Relaxed point defects in C2B5N5 (Cc)

Each is one defect in a periodic cell, named by the atoms that it adds and removes. Nearby atoms may have rearranged, and its site needn't be the most stable one. Unless it was free, the lattice is the bulk crystal's, which may come from another functional.

One B vacancy (B89C36N90, charge +1), loosely relaxed in r2SCAN+rVV10:
215
Lattice="3.712 0 7.915 -8.8695 0 3.9639 1.856 -22.4546 3.9575" pbc="T T T"
C -0.519 -3.041 1.338
C -0.552 -0.599 1.308
C -0.813 -1.826 1.98
B -0.857 -6.832 2.083
B -0.829 -4.333 2.065
C -1.395 -1.849 3.303
N -1.454 -11.818 3.399
N -1.452 -9.315 3.397
N -1.437 -6.806 3.4
N -4.977 -4.379 3.356
N -1.418 -4.292 3.394
N -4.951 -1.877 3.395
B 1.853 -18.12 4.011
B 1.864 -15.623 4.036
B 1.861 -13.13 4.031
B 1.85 -10.633 4.023
B 1.848 -8.137 4.015
B -5.278 -5.629 4.013
B 1.887 -5.642 4.025
B -5.231 -3.132 4.041
C -1.687 -3.071 3.997
C -1.699 -0.626 3.951
B -1.736 -13.068 4.061
B -1.738 -10.568 4.057
B -1.73 -8.066 4.057
B -1.717 -5.563 4.067
B -5.255 -0.638 4.078
C 1.287 -20.608 5.259
N 1.277 -18.158 5.341
N -5.877 -10.636 5.345
N 1.276 -10.633 5.343
N -5.879 -8.137 5.334
N 1.274 -8.131 5.336
N -5.852 -5.643 5.335
N 1.298 -5.628 5.34
N 1.35 -3.123 5.34
C -2.253 -3.041 5.289
C -2.276 -0.599 5.265
N 1.269 -0.549 5.346
N -2.298 -18.078 5.403
N -2.31 -15.575 5.388
N 1.291 -15.645 5.355
N -2.313 -13.072 5.381
N 1.286 -13.137 5.351
N -2.315 -10.571 5.377
N -2.309 -8.071 5.376
N -2.294 -5.579 5.38
N -5.774 -3.152 5.369
N -5.8 -0.652 5.414
C 1.002 -21.831 5.926
C 1.004 -19.388 5.94
C -2.547 -1.826 5.933
B 1.066 -1.842 5.93
B -2.556 -21.834 6.045
B 0.999 -16.888 6.018
B -6.148 -14.386 6.017
B 1.006 -14.384 6.015
B -2.596 -14.322 6.043
B -6.155 -11.885 6.01
B 0.997 -11.882 6.008
B -2.598 -11.822 6.038
B -6.163 -9.385 6
B 0.991 -9.381 6
B -2.596 -9.324 6.036
B -6.153 -6.888 5.997
B 0.998 -6.877 5.995
B -2.586 -6.832 6.04
B -6.084 -4.395 6.02
B 1.026 -4.364 5.99
B -2.564 -4.332 6.018
B -2.57 -19.338 6.063
B -2.59 -16.826 6.053
B -5.972 -1.904 6.106
C 0.431 -21.851 7.242
C -6.72 -19.417 7.233
C 0.442 -19.415 7.235
N -6.728 -16.877 7.337
N 0.427 -16.875 7.335
N -6.722 -14.383 7.338
N 0.431 -14.381 7.335
N -6.731 -11.884 7.33
N 0.422 -11.881 7.328
N -6.74 -9.387 7.319
N 0.415 -9.378 7.319
N -6.731 -6.891 7.317
N 0.417 -6.873 7.313
N -6.642 -4.409 7.344
N 0.438 -4.363 7.307
C -3.124 -1.849 7.257
N 0.478 -1.841 7.295
N -3.144 -21.84 7.367
N -3.154 -19.347 7.388
N -3.171 -16.834 7.37
N -3.174 -14.326 7.362
N -3.174 -11.822 7.357
N -3.172 -9.316 7.356
N -3.159 -6.807 7.359
N -3.144 -4.291 7.354
N -6.233 -2.005 7.478
C -7.01 -20.632 7.89
C 0.151 -20.629 7.89
C -3.43 -0.627 7.905
B 3.677 -20.573 8.045
B -3.447 -18.091 8.031
B 0.139 -18.12 7.972
B 3.711 -18.07 8.029
B -3.455 -15.578 8.022
B 0.146 -15.622 7.995
B 3.701 -15.568 8.018
B -3.457 -13.073 8.019
B 0.142 -13.128 7.991
B 3.696 -13.069 8.014
B -3.457 -10.571 8.016
B 0.134 -10.628 7.983
B 3.696 -10.569 8.012
B -3.448 -8.068 8.018
B 0.131 -8.126 7.973
B 3.707 -8.067 8.015
B -3.434 -5.566 8.03
B 0.145 -5.616 7.966
B 3.726 -5.564 8.028
B -6.821 -3.139 8.04
C -3.409 -3.073 7.956
B 0.187 -3.098 7.961
B 0.177 -0.613 7.992
B -3.446 -20.607 8.05
C -0.429 -20.606 9.219
C -4.011 -0.603 9.218
N -0.444 -18.158 9.3
N -4.025 -18.089 9.35
N -4.031 -15.581 9.342
N -0.432 -15.646 9.313
N 3.127 -15.563 9.34
N -4.033 -13.074 9.338
N -0.435 -13.137 9.31
N 3.121 -13.067 9.335
N -4.032 -10.572 9.335
N -0.444 -10.632 9.302
N 3.119 -10.569 9.332
N -4.021 -8.074 9.338
N -0.447 -8.127 9.292
N 3.129 -8.072 9.334
N -3.995 -5.582 9.348
N -0.433 -5.621 9.286
N 3.151 -5.581 9.341
N -0.389 -3.11 9.294
C -3.953 -3.043 9.262
N -0.397 -0.619 9.324
N -4.035 -20.613 9.381
N 3.143 -20.519 9.368
N 3.141 -18.05 9.351
C -0.719 -21.831 9.884
C -0.719 -19.387 9.899
B -0.724 -6.874 9.948
B -0.694 -4.364 9.946
C -4.263 -1.832 9.894
B 2.876 -21.786 9.964
B -4.306 -19.347 10.016
B 2.866 -19.291 10.026
B -0.725 -16.889 9.976
B -4.31 -16.833 10.004
B 2.847 -16.807 10.008
B -0.717 -14.385 9.972
B -4.313 -14.325 9.997
B 2.839 -14.314 9.998
B -0.723 -11.882 9.965
B -4.316 -11.822 9.996
B 2.835 -11.818 9.994
B -0.729 -9.379 9.955
B -4.312 -9.325 9.998
B 2.838 -9.324 9.993
B -4.292 -6.833 10.005
B -4.262 -4.335 9.988
B -0.675 -1.869 9.981
B -4.319 -21.901 10.061
C -1.297 -21.853 11.197
C -1.289 -19.416 11.191
C -4.838 -1.852 11.221
N -4.994 -21.781 11.325
N 2.3 -21.811 11.308
N -4.874 -19.318 11.335
N 2.295 -19.307 11.346
N -1.301 -16.875 11.291
N -4.881 -16.821 11.325
N 2.269 -16.815 11.329
N -1.293 -14.381 11.291
N -4.888 -14.32 11.318
N 2.262 -14.318 11.318
N -1.3 -11.883 11.284
N -4.891 -11.82 11.316
N -1.307 -9.383 11.274
N -4.887 -9.316 11.317
N -1.301 -6.881 11.267
N -4.867 -6.807 11.323
N -4.847 -4.293 11.318
C -1.583 -20.63 11.843
B -1.591 -18.119 11.927
B -1.58 -13.129 11.949
B -1.588 -10.631 11.94
B -1.589 -8.132 11.929
C -5.117 -3.071 11.92
C -5.144 -0.627 11.868
B 2.012 -20.568 11.983
B 1.993 -18.065 11.998
B -1.579 -15.622 11.953
B 1.98 -15.565 11.984
C -2.166 -20.608 13.17
N 1.433 -20.579 13.306
N -2.171 -18.159 13.256
N -2.154 -15.647 13.272
N -2.156 -13.139 13.268
C -2.456 -21.835 13.834
C -2.447 -19.388 13.853
B -2.447 -16.89 13.934
C -3.021 -21.852 15.155

One B vacancy (B89C36N90, charge -1), loosely relaxed in r2SCAN+rVV10:
215
Lattice="3.712 0 7.915 -8.8695 0 3.9639 1.856 -22.4546 3.9575" pbc="T T T"
C -0.569 -3.004 1.333
C -0.587 -0.566 1.335
C -0.861 -1.793 1.984
B -0.865 -6.804 2.076
B -0.87 -4.297 2.059
C -1.443 -1.83 3.319
N -1.44 -11.81 3.387
N -1.442 -9.301 3.391
N -1.442 -6.789 3.396
N -4.973 -4.392 3.387
N -1.45 -4.275 3.389
N -4.952 -1.886 3.404
C 1.831 -20.471 3.998
B 1.86 -15.809 4
B 1.861 -13.216 4.01
B -1.719 -13.069 4.045
B 1.859 -10.68 4.013
B -1.725 -10.559 4.048
B 1.86 -8.161 4.018
B -5.274 -5.64 4.035
B 1.876 -5.646 4.03
C -1.727 -3.038 3.998
C -1.735 -0.605 3.977
B -1.725 -8.048 4.054
B -1.732 -5.536 4.064
B -5.239 -3.133 4.058
B -5.236 -0.631 4.066
C 1.255 -20.574 5.318
N 1.282 -15.727 5.329
N 1.287 -13.193 5.331
N -5.87 -10.657 5.342
N 1.285 -10.672 5.333
N -5.869 -8.152 5.344
N 1.284 -8.159 5.338
C -2.292 -3.019 5.297
C -2.31 -0.588 5.301
N -2.236 -20.584 5.388
N 1.229 -18.239 5.389
N -2.25 -18.077 5.381
N -2.28 -15.571 5.369
N -2.299 -13.065 5.365
N -2.303 -10.56 5.368
N -2.301 -8.056 5.375
N -5.853 -5.645 5.355
N -2.305 -5.561 5.381
N 1.298 -5.649 5.35
N -5.817 -3.14 5.378
N 1.334 -3.141 5.374
N -5.816 -0.634 5.385
N 1.337 -0.635 5.381
B -2.516 -21.834 6.047
C 0.978 -21.796 5.954
C 0.96 -19.361 6.008
B -2.524 -19.333 6.045
B 0.985 -16.981 6.006
B -2.551 -16.83 6.033
B 1.01 -14.464 5.978
B -6.152 -14.422 6.005
B -2.576 -14.324 6.025
B -6.153 -11.915 6.002
B 1.006 -11.934 5.986
B -2.585 -11.816 6.025
B -6.153 -9.407 6.001
B 1.002 -9.416 5.992
B -2.586 -9.31 6.031
B -6.146 -6.897 6.007
B 1.007 -6.901 6.001
B -2.586 -6.807 6.038
B -6.12 -4.387 6.025
B 1.032 -4.389 6.02
B -2.591 -4.302 6.023
B -6.1 -1.883 6.042
B 1.052 -1.884 6.038
C -2.585 -1.804 5.951
N -6.705 -17.024 7.241
C 0.403 -21.839 7.276
C 0.398 -19.424 7.312
C -6.731 -19.253 7.265
N 0.413 -16.9 7.345
N -3.138 -16.824 7.349
N -6.729 -14.478 7.32
N 0.435 -14.414 7.309
N -3.157 -14.318 7.344
N -6.729 -11.938 7.321
N 0.43 -11.912 7.308
N -3.162 -11.81 7.346
N -6.729 -9.417 7.321
N 0.425 -9.406 7.313
N -6.722 -6.904 7.328
N 0.431 -6.899 7.322
N -6.695 -4.395 7.346
N 0.459 -4.393 7.342
C -3.166 -1.823 7.288
N -3.099 -21.835 7.365
N -3.117 -19.33 7.359
N -3.163 -9.3 7.351
N -3.163 -6.786 7.358
N -3.172 -4.269 7.355
N -6.678 -1.887 7.361
N 0.477 -1.887 7.358
C 0.121 -20.627 7.94
C -3.458 -0.593 7.948
C 3.696 -0.541 7.938
B -3.396 -20.583 8.021
B 3.753 -20.584 8.015
B -3.42 -18.081 8.012
B 0.119 -18.132 8.004
B 3.728 -18.082 8.004
B 0.147 -15.652 7.983
B -3.438 -15.577 8.003
B 3.717 -15.577 8
B 0.151 -13.165 7.966
B -3.445 -13.069 8.002
B 3.708 -13.069 7.999
B 0.143 -10.66 7.969
B -3.446 -10.558 8.007
B 3.705 -10.558 8.003
B 0.142 -8.152 7.975
B -3.445 -8.045 8.014
B 3.706 -8.043 8.008
B 0.159 -5.642 7.989
B -3.454 -5.53 8.026
B 3.699 -5.521 8.017
B -6.962 -3.135 8.016
B 0.192 -3.134 8.012
C -3.449 -3.031 7.966
C 3.706 -3.006 7.953
B -6.961 -0.632 8.023
B 0.197 -0.632 8.022
N -3.978 -20.583 9.337
C -0.453 -20.605 9.266
N 3.184 -20.584 9.338
N -0.455 -18.159 9.329
N -3.983 -18.077 9.336
N 3.161 -18.079 9.327
N -4.014 -15.572 9.323
N -0.427 -15.65 9.305
N 3.148 -15.572 9.324
N -0.426 -13.152 9.289
N -4.022 -13.064 9.323
N 3.134 -13.065 9.321
N -0.434 -10.652 9.291
N -4.022 -10.557 9.328
N 3.13 -10.558 9.324
N -4.021 -8.052 9.335
N -0.436 -8.149 9.296
N 3.131 -8.053 9.329
N -4.026 -5.552 9.343
N -0.421 -5.644 9.309
N 3.127 -5.554 9.334
N -0.382 -3.14 9.334
C -4.012 -2.999 9.262
C -4.03 -0.554 9.265
N -0.376 -0.634 9.344
C -0.745 -21.814 9.929
C -0.728 -19.388 9.927
C -4.303 -1.776 9.912
B -4.252 -21.834 10
B 2.908 -21.835 10
B -4.27 -19.332 9.993
B 2.902 -19.333 9.998
B -0.721 -16.891 9.977
B -4.295 -16.831 9.983
B 2.886 -16.831 9.991
B -0.709 -14.398 9.958
B -4.304 -14.324 9.98
B 2.861 -14.325 9.982
B -0.715 -11.904 9.951
B -4.306 -11.815 9.984
B 2.849 -11.816 9.981
B -0.72 -9.401 9.953
B -4.305 -9.306 9.99
B 2.847 -9.308 9.985
B -0.714 -6.895 9.961
B -4.306 -6.801 9.998
B -0.687 -4.386 9.98
B -4.31 -4.29 9.983
B -0.662 -1.883 10
C -1.318 -21.823 11.246
C -1.288 -19.402 11.215
C -4.881 -1.783 11.242
N -4.825 -21.837 11.321
N 2.335 -21.836 11.321
N -4.841 -19.331 11.316
N 2.331 -19.331 11.32
N -1.287 -16.862 11.281
N -4.865 -16.825 11.306
N 2.306 -16.824 11.31
N -1.284 -14.382 11.275
N -4.877 -14.317 11.303
N 2.282 -14.318 11.302
N -1.292 -11.896 11.273
N -4.881 -11.809 11.305
N -1.298 -9.399 11.275
N -4.881 -9.299 11.311
N -1.291 -6.896 11.282
N -4.882 -6.78 11.318
N -4.889 -4.252 11.311
C -1.592 -20.589 11.891
B -1.574 -18.111 11.912
B -1.57 -15.624 11.937
B -1.576 -13.145 11.94
B -1.581 -10.651 11.936
B -1.58 -8.148 11.938
B 2.054 -20.583 11.983
B 2.052 -18.082 11.98
B 2.014 -15.578 11.965
C -2.177 -20.549 13.231
N -2.147 -18.133 13.211
N -2.144 -15.644 13.24
N -2.155 -13.158 13.259
C -2.464 -21.759 13.888
C -2.452 -19.289 13.884
B -2.44 -16.897 13.904
C -3.035 -21.735 15.2

One B vacancy (B89C36N90, charge -3), loosely relaxed in r2SCAN+rVV10:
215
Lattice="3.712 0 7.915 -8.8695 0 3.9639 1.856 -22.4546 3.9575" pbc="T T T"
C -0.59 -3.036 1.31
C -0.574 -0.603 1.327
B -0.874 -4.314 2.043
C -0.864 -1.821 1.978
B -0.867 -6.815 2.059
C -1.429 -1.848 3.304
N -1.451 -11.816 3.369
N -1.446 -9.314 3.373
N -1.443 -6.807 3.379
N -4.973 -4.391 3.394
N -1.453 -4.297 3.374
N -4.966 -1.876 3.415
B 1.886 -18.139 4.041
B 1.863 -15.639 4.041
B -1.732 -13.071 4.028
B 1.846 -13.14 4.028
B -1.732 -10.564 4.029
B 1.842 -10.638 4.024
B -1.727 -8.054 4.034
B 1.851 -8.136 4.027
B -5.277 -5.626 4.045
B 1.867 -5.631 4.034
B -1.731 -5.543 4.045
C -1.725 -3.054 3.99
B 1.73 -3.099 3.951
C -1.694 -0.628 3.981
B -5.25 -3.123 4.072
B -5.254 -0.626 4.111
C 1.325 -20.609 5.303
N -2.31 -13.067 5.348
N 1.269 -13.142 5.348
N -5.886 -10.642 5.347
N -2.31 -10.568 5.349
N 1.265 -10.642 5.345
N -5.875 -8.145 5.35
N 1.271 -8.144 5.347
N 1.235 -3.141 5.336
C -2.288 -3.039 5.277
C -2.271 -0.604 5.295
N -2.212 -20.573 5.413
N 1.304 -18.156 5.369
N -2.246 -18.068 5.385
N -2.293 -15.566 5.357
N 1.286 -15.647 5.36
N -2.305 -8.071 5.355
N -5.85 -5.649 5.362
N -2.308 -5.58 5.361
N 1.269 -5.644 5.352
N -5.837 -3.15 5.366
N -5.843 -0.631 5.405
N 1.326 -0.616 5.437
C -2.571 -1.823 5.944
C 1.028 -21.832 5.966
C 1.036 -19.401 5.987
B 1.01 -16.909 6.032
B -2.556 -16.832 6.026
B -6.158 -14.399 6.016
B 0.993 -14.4 6.012
B -2.587 -14.325 6.01
B -6.168 -11.891 6.008
B 0.982 -11.891 6.004
B -2.595 -11.818 6.006
B -6.165 -9.386 6.008
B 0.984 -9.384 6.003
B -2.591 -9.314 6.011
B -6.148 -6.881 6.016
B 0.988 -6.874 6.005
B -2.59 -6.815 6.018
B -6.139 -4.374 6.03
B 0.988 -4.354 6.001
B -2.595 -4.317 6.004
B -6.284 -1.885 6.036
B 1.02 -1.842 5.994
B -2.5 -21.833 6.075
B -2.506 -19.335 6.061
N -7.088 -1.97 7.151
C 0.463 -21.851 7.284
C -6.673 -19.415 7.281
C 0.476 -19.416 7.276
N 0.433 -16.874 7.349
N -3.138 -16.815 7.344
N -6.734 -14.384 7.337
N 0.415 -14.383 7.333
N -3.166 -14.314 7.329
N -6.745 -11.89 7.329
N 0.404 -11.887 7.324
N -3.172 -11.815 7.326
N -6.741 -9.396 7.328
N 0.405 -9.389 7.324
N -3.168 -9.313 7.331
N -6.723 -6.904 7.337
N 0.411 -6.889 7.329
N -3.168 -6.807 7.336
N -6.715 -4.417 7.344
N 0.434 -4.385 7.345
N -3.178 -4.297 7.331
C -3.157 -1.848 7.262
N -3.072 -21.829 7.393
N -3.083 -19.317 7.376
N -6.712 -16.874 7.355
N 0.451 -1.88 7.365
C -6.975 -20.63 7.941
C 0.187 -20.63 7.941
C -3.464 -3.055 7.944
C 3.68 -3.052 7.934
C -3.443 -0.626 7.93
C 3.701 -0.625 7.923
B -3.399 -18.083 8.019
B 0.163 -18.138 7.999
B 3.755 -18.077 8.011
B -3.44 -15.576 7.993
B 0.14 -15.638 7.999
B 3.707 -15.571 7.987
B -3.454 -13.069 7.985
B 0.125 -13.139 7.986
B 3.696 -13.067 7.982
B -3.454 -10.562 7.987
B 0.12 -10.634 7.982
B 3.699 -10.561 7.984
B -3.451 -8.053 7.992
B 0.125 -8.127 7.983
B 3.701 -8.052 7.989
B 0.143 -5.618 7.992
B -3.465 -5.543 8
B 3.687 -5.542 7.996
B 0.172 -3.112 8.013
B 0.202 -0.623 8.028
B -3.366 -20.583 8.051
C -4.032 -3.037 9.227
C -4.025 -0.603 9.24
C -0.393 -20.607 9.262
N -0.42 -18.156 9.327
N -3.974 -18.06 9.335
N 3.193 -18.059 9.343
N -4.021 -15.562 9.31
N -0.439 -15.646 9.318
N 3.135 -15.562 9.311
N -4.033 -13.064 9.305
N -0.454 -13.141 9.306
N 3.121 -13.064 9.303
N -4.03 -10.566 9.308
N -0.457 -10.64 9.302
N 3.123 -10.567 9.305
N -4.026 -8.07 9.314
N -0.451 -8.139 9.304
N 3.128 -8.071 9.311
N -4.038 -5.579 9.316
N -0.43 -5.636 9.317
N 3.119 -5.58 9.315
N -0.393 -3.131 9.346
N -3.924 -20.564 9.36
N 3.273 -20.557 9.383
N -0.372 -0.625 9.362
C -0.693 -21.832 9.926
C -0.69 -19.401 9.944
C -4.326 -1.819 9.887
B 2.961 -21.85 9.999
B -4.22 -19.335 10.021
B 2.948 -19.343 10.014
B -0.717 -16.909 9.989
B -4.287 -16.827 9.98
B 2.879 -16.831 9.982
B -0.73 -14.399 9.97
B -4.312 -14.321 9.966
B 2.844 -14.323 9.965
B -0.74 -11.89 9.962
B -4.315 -11.816 9.965
B 2.838 -11.817 9.963
B -0.738 -9.383 9.961
B -4.311 -9.313 9.97
B 2.842 -9.314 9.968
B -0.724 -6.875 9.967
B -4.315 -6.814 9.975
B -0.694 -4.368 9.989
B -4.337 -4.315 9.953
B -0.673 -1.869 10.018
B -4.159 -21.836 10.113
C -1.272 -21.851 11.237
C -1.253 -19.416 11.232
C -4.894 -1.847 11.214
N -4.788 -19.291 11.338
N 2.355 -19.316 11.339
N -1.29 -16.874 11.307
N -4.87 -16.804 11.297
N 2.3 -16.815 11.305
N -1.307 -14.383 11.29
N -4.889 -14.309 11.286
N 2.268 -14.316 11.287
N -1.316 -11.887 11.282
N -4.89 -11.813 11.286
N -1.314 -9.39 11.281
N -4.886 -9.313 11.292
N -1.298 -6.891 11.288
N -4.889 -6.807 11.295
N -4.911 -4.296 11.286
N 2.353 -21.817 11.352
N -4.465 -21.745 11.459
C -1.554 -20.631 11.892
B -1.596 -13.139 11.945
B -1.599 -10.635 11.941
B -1.59 -8.13 11.944
B -4.945 -20.6 12.037
B 2.077 -20.585 12.003
B -1.565 -18.138 11.956
B 2.043 -18.086 11.977
B -1.582 -15.637 11.958
B 1.999 -15.579 11.952
C -2.125 -20.608 13.219
N -2.134 -18.154 13.288
N -2.154 -15.646 13.279
N -2.171 -13.141 13.266
C -2.437 -21.831 13.873
C -2.406 -19.401 13.905
B -2.43 -16.909 13.951
C -3.006 -21.849 15.191

One B vacancy (B89C36N90, charge -2, atomic moments summing to 1 μB), loosely relaxed in r2SCAN+rVV10:
215
Lattice="3.712 0 7.915 -8.8695 0 3.9639 1.856 -22.4546 3.9575" pbc="T T T"
C -0.566 -3.039 1.316
C -0.56 -0.605 1.328
B -0.866 -4.319 2.047
C -0.846 -1.825 1.98
B -0.871 -6.818 2.058
C -1.419 -1.848 3.307
N -1.45 -11.815 3.37
N -1.451 -9.313 3.373
N -1.446 -6.807 3.378
N -4.99 -4.385 3.392
N -1.446 -4.297 3.377
N -4.962 -1.877 3.414
B 1.881 -18.136 4.035
B 1.867 -15.636 4.044
B -1.729 -13.07 4.03
B 1.85 -13.138 4.032
B -1.735 -10.564 4.029
B 1.839 -10.637 4.024
B -1.732 -8.057 4.035
B 1.838 -8.134 4.023
B -5.295 -5.626 4.04
B 1.846 -5.628 4.026
B -1.732 -5.549 4.046
C -1.717 -3.056 3.989
B 1.849 -3.105 4.033
C -1.699 -0.628 3.974
B -5.257 -3.121 4.07
B -5.243 -0.623 4.091
C 1.317 -20.606 5.293
N -5.888 -10.64 5.348
N -2.312 -10.567 5.35
N 1.263 -10.639 5.345
N -5.889 -8.14 5.347
N 1.261 -8.14 5.344
C -2.283 -3.04 5.277
C -2.28 -0.605 5.287
N -2.217 -20.573 5.403
N 1.303 -18.157 5.365
N -2.242 -18.068 5.383
N -2.286 -15.567 5.36
N 1.293 -15.647 5.364
N -2.307 -13.066 5.35
N 1.273 -13.141 5.352
N -2.309 -8.071 5.355
N -5.876 -5.64 5.355
N -2.309 -5.58 5.361
N 1.27 -5.642 5.351
N -5.838 -3.137 5.377
N 1.299 -3.149 5.376
N -5.824 -0.625 5.391
N 1.276 -0.624 5.459
C -2.572 -1.825 5.937
C 1.026 -21.83 5.956
C 1.03 -19.398 5.98
B 1.014 -16.906 6.033
B -2.55 -16.828 6.029
B -6.154 -14.397 6.02
B 1 -14.397 6.017
B -2.582 -14.323 6.012
B -6.167 -11.89 6.011
B 0.984 -11.889 6.007
B -2.594 -11.818 6.008
B -6.173 -9.385 6.007
B 0.978 -9.384 6.003
B -2.595 -9.316 6.011
B -6.169 -6.88 6.01
B 0.984 -6.877 6.006
B -2.593 -6.819 6.017
B -6.153 -4.371 6.026
B 1.006 -4.371 6.021
B -2.594 -4.32 6.004
B 1.036 -1.877 6.021
B -2.505 -21.827 6.066
B -2.504 -19.331 6.057
B -6.16 -1.862 6.069
C 0.454 -21.852 7.271
C -6.686 -19.416 7.271
C 0.47 -19.416 7.269
N 0.44 -16.875 7.35
N -3.129 -16.816 7.347
N -6.728 -14.384 7.341
N 0.423 -14.383 7.337
N -3.159 -14.316 7.332
N -6.743 -11.888 7.331
N 0.406 -11.887 7.327
N -3.171 -11.815 7.328
N -6.749 -9.391 7.327
N 0.402 -9.388 7.324
N -3.172 -9.313 7.331
N -6.746 -6.894 7.33
N 0.409 -6.888 7.329
N -3.171 -6.808 7.336
N -6.738 -4.4 7.338
N -3.176 -4.298 7.332
N -6.777 -1.937 7.312
C -3.157 -1.848 7.259
N -3.078 -21.825 7.384
N -3.079 -19.319 7.375
N -6.712 -16.875 7.354
N 0.437 -4.386 7.351
N 0.462 -1.877 7.373
C -6.983 -20.632 7.929
C 0.176 -20.632 7.928
C -3.455 -3.057 7.942
C 3.7 -3.056 7.939
C -3.448 -0.626 7.923
C 3.712 -0.626 7.922
B -3.362 -20.579 8.048
B -3.39 -18.08 8.021
B 0.163 -18.135 7.995
B -3.43 -15.574 7.997
B 0.148 -15.635 8.003
B 3.718 -15.573 7.991
B -3.45 -13.069 7.988
B 0.13 -13.137 7.991
B 3.7 -13.068 7.984
B -3.456 -10.564 7.988
B 0.12 -10.634 7.984
B 3.695 -10.564 7.985
B -3.456 -8.057 7.993
B 0.121 -8.13 7.985
B 3.696 -8.057 7.989
B 0.14 -5.624 7.996
B -3.464 -5.549 8.001
B 3.691 -5.549 7.998
B 0.179 -3.119 8.02
B 0.197 -0.623 8.034
C -4.018 -3.039 9.229
C -4.026 -0.605 9.235
C -0.405 -20.606 9.25
N -0.419 -18.157 9.323
N -3.962 -18.064 9.339
N 3.187 -18.062 9.336
N -4.008 -15.565 9.316
N -0.43 -15.647 9.322
N 3.143 -15.565 9.313
N -4.028 -13.066 9.308
N -0.448 -13.141 9.311
N 3.124 -13.066 9.305
N -4.033 -10.568 9.309
N -0.457 -10.639 9.304
N 3.119 -10.567 9.305
N -4.032 -8.071 9.313
N -0.456 -8.137 9.305
N 3.121 -8.071 9.31
N -4.037 -5.579 9.317
N -0.438 -5.635 9.317
N 3.121 -5.579 9.316
N -0.394 -3.131 9.346
N -3.929 -20.569 9.36
N 3.213 -20.554 9.36
N -0.377 -0.624 9.361
C -0.706 -21.83 9.911
C -0.696 -19.398 9.936
C -4.313 -1.824 9.886
B 2.921 -21.823 9.991
B -4.221 -19.333 10.018
B 2.926 -19.331 10.008
B -0.711 -16.906 9.991
B -4.273 -16.827 9.985
B 2.881 -16.828 9.981
B -0.723 -14.397 9.975
B -4.303 -14.321 9.97
B 2.85 -14.323 9.967
B -0.737 -11.889 9.966
B -4.315 -11.818 9.967
B 2.838 -11.819 9.964
B -0.741 -9.383 9.963
B -4.316 -9.316 9.97
B 2.837 -9.316 9.967
B -0.733 -6.877 9.969
B -4.318 -6.818 9.974
B -0.703 -4.371 9.989
B -4.324 -4.319 9.959
B -0.67 -1.872 10.015
B -4.224 -21.84 10.06
C -1.287 -21.851 11.222
C -1.26 -19.416 11.224
C -4.88 -1.848 11.217
N 2.341 -21.824 11.341
N -4.794 -19.306 11.335
N 2.349 -19.316 11.334
N -1.285 -16.875 11.307
N -4.854 -16.811 11.304
N 2.303 -16.815 11.304
N -1.3 -14.384 11.295
N -4.881 -14.314 11.291
N 2.273 -14.316 11.289
N -1.314 -11.887 11.286
N -4.891 -11.815 11.288
N -1.318 -9.388 11.282
N -4.892 -9.313 11.291
N -1.31 -6.888 11.287
N -4.891 -6.808 11.295
N -4.898 -4.298 11.29
N -4.71 -21.77 11.362
C -1.564 -20.631 11.88
B -1.591 -13.138 11.95
B -1.601 -10.635 11.943
B -1.6 -8.131 11.943
B -5.057 -20.598 12.004
B 2.07 -20.58 11.994
B -5.109 -18.08 11.974
B -1.566 -18.135 11.951
B 2.043 -18.08 11.976
B -1.576 -15.635 11.961
B 2.003 -15.575 11.954
C -2.139 -20.606 13.205
N -2.143 -18.157 13.281
N -2.151 -15.647 13.281
N -2.167 -13.141 13.27
C -2.444 -21.83 13.861
C -2.42 -19.398 13.894
B -2.431 -16.906 13.95
C -3.007 -21.851 15.181
